Relaxed surfaces of Au4Pt5B (Cmcm)

Miller indices refer to the conventional cell with roughly a = 2.8 Å, b = 9.4 Å, c = 22.5 Å. A slab's termination, or an adsorbate's site, needn't be the most stable one. Unless it was free, the lattice is the bulk crystal's, which may come from another functional.

A (001) slab (8 Au, 2 B and 10 Pt atoms), relaxed in RPBE:
20
Lattice="2.8795 0 0 1.4398 4.7463 0 0 0 36.3018" pbc="T T F"
Au 2.881 1.197 7.195
Au 2.881 3.774 8.3
Pt 1.442 1.704 9.663
Pt 1.44 4.244 10.851
B 1.44 0.339 12.264
Pt 2.881 2.002 12.272
Pt 1.44 4.236 13.691
Pt 1.441 1.697 14.888
Au 2.879 3.83 16.203
Au 2.88 1.278 17.438
Au 1.439 3.468 18.864
Au 1.44 0.916 20.099
Pt 2.878 3.05 21.414
Pt 2.879 0.51 22.611
Pt 1.438 2.744 24.029
B 2.879 4.408 24.038
Pt 2.88 0.503 25.451
Pt 2.877 3.042 26.639
Au 1.438 0.973 28.001
Au 1.438 3.549 29.107

A (001) slab with C added as an adsorbate (24 Au, 6 B, 1 C and 30 Pt atoms), relaxed in RPBE with the first 30 atoms held:
61
Lattice="4.3193 4.7463 0 -4.3193 4.7463 0 0 0 36.3018" pbc="T T F"
Au 0.002 1.197 5.945
Au -1.438 5.943 5.945
Au 1.442 5.943 5.945
Au -2.878 3.774 7.05
Au 0.001 3.774 7.05
Au 2.881 3.774 7.05
Pt -1.438 1.704 8.413
Pt 1.442 1.704 8.413
Pt 0.002 6.45 8.413
Pt -1.44 4.244 9.601
Pt 1.44 4.244 9.601
Pt 0 8.99 9.601
Pt 0.002 2.002 11.022
B -2.879 5.085 11.014
B 0 5.085 11.014
B 2.88 5.085 11.014
Pt -1.438 6.749 11.022
Pt 1.441 6.749 11.022
Pt -1.44 4.236 12.441
Pt 1.44 4.236 12.441
Pt 0 8.982 12.441
Pt -1.439 1.697 13.638
Pt 1.441 1.697 13.638
Pt 0.001 6.443 13.638
Au -2.88 3.83 14.953
Au -0.001 3.83 14.953
Au 2.879 3.83 14.953
Au 0.001 1.278 16.188
Au -1.439 6.025 16.188
Au 1.44 6.025 16.188
Au -1.441 3.47 17.605
Au 1.439 3.472 17.598
Au 0.001 8.216 17.605
Au -2.88 5.668 18.836
Au -0.002 5.665 18.841
Au 2.881 5.665 18.841
Pt 0 3.056 20.145
Pt -1.441 7.802 20.145
Pt 1.439 7.804 20.143
Pt 1.439 5.26 21.344
Pt 0.005 0.526 21.356
Pt -1.447 5.272 21.356
Pt -1.43 2.758 22.741
Pt -0.012 7.505 22.742
Pt 1.438 2.751 22.766
B -2.88 4.409 22.8
B -0.012 4.419 22.775
B 2.89 4.419 22.775
Pt 0.012 0.517 24.213
Pt -1.452 5.263 24.213
Pt 1.439 5.251 24.168
Pt 1.439 7.799 25.306
Pt 0.049 3.05 25.407
Pt -1.49 7.796 25.407
Au -0.02 5.737 26.658
Au 2.898 5.737 26.658
Au -2.88 6.108 27.283
Au -1.281 3.489 27.854
Au -0.158 8.236 27.852
Au 1.44 3.943 28.23
C -2.879 4.472 28.468

A (001) slab with C added as an adsorbate (24 Au, 6 B, 1 C and 30 Pt atoms), relaxed in RPBE with the first 30 atoms held:
61
Lattice="4.3193 4.7463 0 -4.3193 4.7463 0 0 0 36.3018" pbc="T T F"
Au 0.002 1.197 5.945
Au -1.438 5.943 5.945
Au 1.442 5.943 5.945
Au -2.878 3.774 7.05
Au 0.001 3.774 7.05
Au 2.881 3.774 7.05
Pt -1.438 1.704 8.413
Pt 1.442 1.704 8.413
Pt 0.002 6.45 8.413
Pt -1.44 4.244 9.601
Pt 1.44 4.244 9.601
Pt 0 8.99 9.601
Pt 0.002 2.002 11.022
B -2.879 5.085 11.014
B 0 5.085 11.014
B 2.88 5.085 11.014
Pt -1.438 6.749 11.022
Pt 1.441 6.749 11.022
Pt -1.44 4.236 12.441
Pt 1.44 4.236 12.441
Pt 0 8.982 12.441
Pt -1.439 1.697 13.638
Pt 1.441 1.697 13.638
Pt 0.001 6.443 13.638
Au -2.88 3.83 14.953
Au -0.001 3.83 14.953
Au 2.879 3.83 14.953
Au 0.001 1.278 16.188
Au -1.439 6.025 16.188
Au 1.44 6.025 16.188
Au -1.438 3.465 17.607
Au 1.439 3.465 17.607
Au 0 8.214 17.604
Au -2.879 5.659 18.841
Au 0 5.661 18.837
Au 2.88 5.659 18.841
Pt 0 3.048 20.15
Pt -1.44 7.794 20.148
Pt 1.441 7.794 20.148
Pt 0 0.516 21.353
Pt -1.438 5.258 21.35
Pt 1.438 5.258 21.35
Pt -1.443 2.746 22.772
Pt 1.44 2.746 22.772
B -2.879 4.399 22.767
B 0 4.404 22.775
B 2.879 4.399 22.767
Pt -0.001 7.486 22.76
Pt 0 0.481 24.187
Pt -1.442 5.258 24.184
Pt 1.442 5.258 24.184
Pt 0 3.02 25.368
Pt -1.447 7.784 25.429
Pt 1.447 7.784 25.428
Au -2.878 5.654 26.714
Au 0.001 5.661 26.706
Au 2.879 5.653 26.714
Au -1.543 3.444 27.945
Au 1.545 3.444 27.946
Au 0.001 8.231 27.892
C 0.001 3.406 29.101

A (001) slab with C added as an adsorbate (24 Au, 6 B, 1 C and 30 Pt atoms), relaxed in RPBE with the first 30 atoms held:
61
Lattice="4.3193 4.7463 0 -4.3193 4.7463 0 0 0 36.3018" pbc="T T F"
Au 0.002 1.197 5.945
Au -1.438 5.943 5.945
Au 1.442 5.943 5.945
Au -2.878 3.774 7.05
Au 0.001 3.774 7.05
Au 2.881 3.774 7.05
Pt -1.438 1.704 8.413
Pt 1.442 1.704 8.413
Pt 0.002 6.45 8.413
Pt -1.44 4.244 9.601
Pt 1.44 4.244 9.601
Pt 0 8.99 9.601
Pt 0.002 2.002 11.022
B -2.879 5.085 11.014
B 0 5.085 11.014
B 2.88 5.085 11.014
Pt -1.438 6.749 11.022
Pt 1.441 6.749 11.022
Pt -1.44 4.236 12.441
Pt 1.44 4.236 12.441
Pt 0 8.982 12.441
Pt -1.439 1.697 13.638
Pt 1.441 1.697 13.638
Pt 0.001 6.443 13.638
Au -2.88 3.83 14.953
Au -0.001 3.83 14.953
Au 2.879 3.83 14.953
Au 0.001 1.278 16.188
Au -1.439 6.025 16.188
Au 1.44 6.025 16.188
Au -1.437 3.467 17.613
Au 1.438 3.467 17.613
Au 0.001 8.213 17.593
Au -2.879 5.661 18.843
Au 0.001 5.657 18.849
Au 2.881 5.661 18.843
Pt -1.431 7.796 20.137
Pt 1.433 7.796 20.138
Pt 0.001 3.048 20.165
Pt 0.001 0.498 21.348
Pt -1.446 5.263 21.367
Pt 1.447 5.263 21.367
Pt -1.438 2.742 22.756
Pt 1.441 2.742 22.756
B -2.88 4.395 22.787
B 0.002 4.398 22.766
B 2.883 4.395 22.787
Pt 0.002 7.483 22.755
Pt 0.003 0.505 24.184
Pt -1.433 5.241 24.207
Pt 1.439 5.24 24.207
Pt 0.003 2.998 25.417
Pt -1.429 7.79 25.371
Pt 1.434 7.79 25.371
Au 0.002 5.691 26.733
Au -2.837 5.687 26.853
Au 2.842 5.687 26.852
C 0.002 2.526 27.294
Au 0.002 8.232 27.883
Au -1.547 3.616 28.165
Au 1.551 3.617 28.165

A (001) slab with CH3 added as an adsorbate (24 Au, 6 B, 1 C, 3 H and 30 Pt atoms), relaxed in RPBE with the first 30 atoms held:
64
Lattice="4.3193 4.7463 0 -4.3193 4.7463 0 0 0 36.3018" pbc="T T F"
Au 0.002 1.197 5.945
Au -1.438 5.943 5.945
Au 1.442 5.943 5.945
Au -2.878 3.774 7.05
Au 0.001 3.774 7.05
Au 2.881 3.774 7.05
Pt -1.438 1.704 8.413
Pt 1.442 1.704 8.413
Pt 0.002 6.45 8.413
Pt -1.44 4.244 9.601
Pt 1.44 4.244 9.601
Pt 0 8.99 9.601
Pt 0.002 2.002 11.022
B -2.879 5.085 11.014
B 0 5.085 11.014
B 2.88 5.085 11.014
Pt -1.438 6.749 11.022
Pt 1.441 6.749 11.022
Pt -1.44 4.236 12.441
Pt 1.44 4.236 12.441
Pt 0 8.982 12.441
Pt -1.439 1.697 13.638
Pt 1.441 1.697 13.638
Pt 0.001 6.443 13.638
Au -2.88 3.83 14.953
Au -0.001 3.83 14.953
Au 2.879 3.83 14.953
Au 0.001 1.278 16.188
Au -1.439 6.025 16.188
Au 1.44 6.025 16.188
Au -1.439 3.466 17.611
Au 1.437 3.467 17.602
Au 0.004 8.213 17.602
Au -2.881 5.659 18.84
Au 0.002 5.659 18.84
Au 2.88 5.659 18.84
Pt -1.439 7.796 20.131
Pt 0.002 3.046 20.157
Pt 1.438 7.793 20.157
Pt -0.003 0.508 21.355
Pt -1.439 5.269 21.352
Pt 1.444 5.255 21.355
Pt -1.44 2.742 22.763
Pt 1.445 2.749 22.766
B -2.88 4.4 22.77
B 0.001 4.4 22.769
B 2.88 4.415 22.796
Pt -0.006 7.495 22.765
Pt 0.007 0.515 24.195
Pt -1.439 5.241 24.183
Pt 1.433 5.261 24.196
Pt -0.028 3.056 25.415
Pt -1.439 7.775 25.359
Pt 1.468 7.801 25.413
Au -2.872 5.684 26.717
Au -0.005 5.685 26.719
Au 2.881 5.723 26.737
Au 1.467 3.523 27.815
Au -0.021 8.27 27.815
Au -1.435 3.508 28.039
C -1.454 3.786 30.13
H -0.471 4.154 30.445
H -2.235 4.512 30.381
H -1.668 2.808 30.577

A (001) slab (24 Au, 6 B and 30 Pt atoms), relaxed in RPBE with the first 30 atoms held:
60
Lattice="4.3193 4.7463 0 -4.3193 4.7463 0 0 0 36.3018" pbc="T T F"
Au 0.002 1.197 5.945
Au -1.438 5.943 5.945
Au 1.442 5.943 5.945
Au -2.878 3.774 7.05
Au 0.001 3.774 7.05
Au 2.881 3.774 7.05
Pt -1.438 1.704 8.413
Pt 1.442 1.704 8.413
Pt 0.002 6.45 8.413
Pt -1.44 4.244 9.601
Pt 1.44 4.244 9.601
Pt 0 8.99 9.601
Pt 0.002 2.002 11.022
B -2.879 5.085 11.014
B 0 5.085 11.014
B 2.88 5.085 11.014
Pt -1.438 6.749 11.022
Pt 1.441 6.749 11.022
Pt -1.44 4.236 12.441
Pt 1.44 4.236 12.441
Pt 0 8.982 12.441
Pt -1.439 1.697 13.638
Pt 1.441 1.697 13.638
Pt 0.001 6.443 13.638
Au -2.88 3.83 14.953
Au -0.001 3.83 14.953
Au 2.879 3.83 14.953
Au 0.001 1.278 16.188
Au -1.439 6.025 16.188
Au 1.44 6.025 16.188
Au -1.44 3.467 17.611
Au 1.44 3.467 17.611
Au 0 8.213 17.611
Au -2.879 5.661 18.846
Au 0 5.661 18.846
Au 2.88 5.662 18.845
Pt 0 3.048 20.158
Pt -1.439 7.796 20.159
Pt 1.44 7.795 20.158
Pt 0.001 0.514 21.36
Pt -1.439 5.262 21.361
Pt 1.439 5.261 21.36
Pt -1.44 2.748 22.774
Pt 1.44 2.749 22.775
B -2.879 4.408 22.786
B 0 4.408 22.786
B 2.88 4.409 22.784
Pt 0 7.495 22.775
Pt 0 0.507 24.2
Pt -1.439 5.254 24.2
Pt 1.441 5.253 24.2
Pt 0.002 3.038 25.388
Pt -1.439 7.786 25.394
Pt 1.439 7.784 25.388
Au -2.879 5.719 26.754
Au 0.001 5.719 26.754
Au 2.88 5.716 26.752
Au -1.439 3.55 27.853
Au 1.439 3.551 27.862
Au 0.002 8.297 27.862
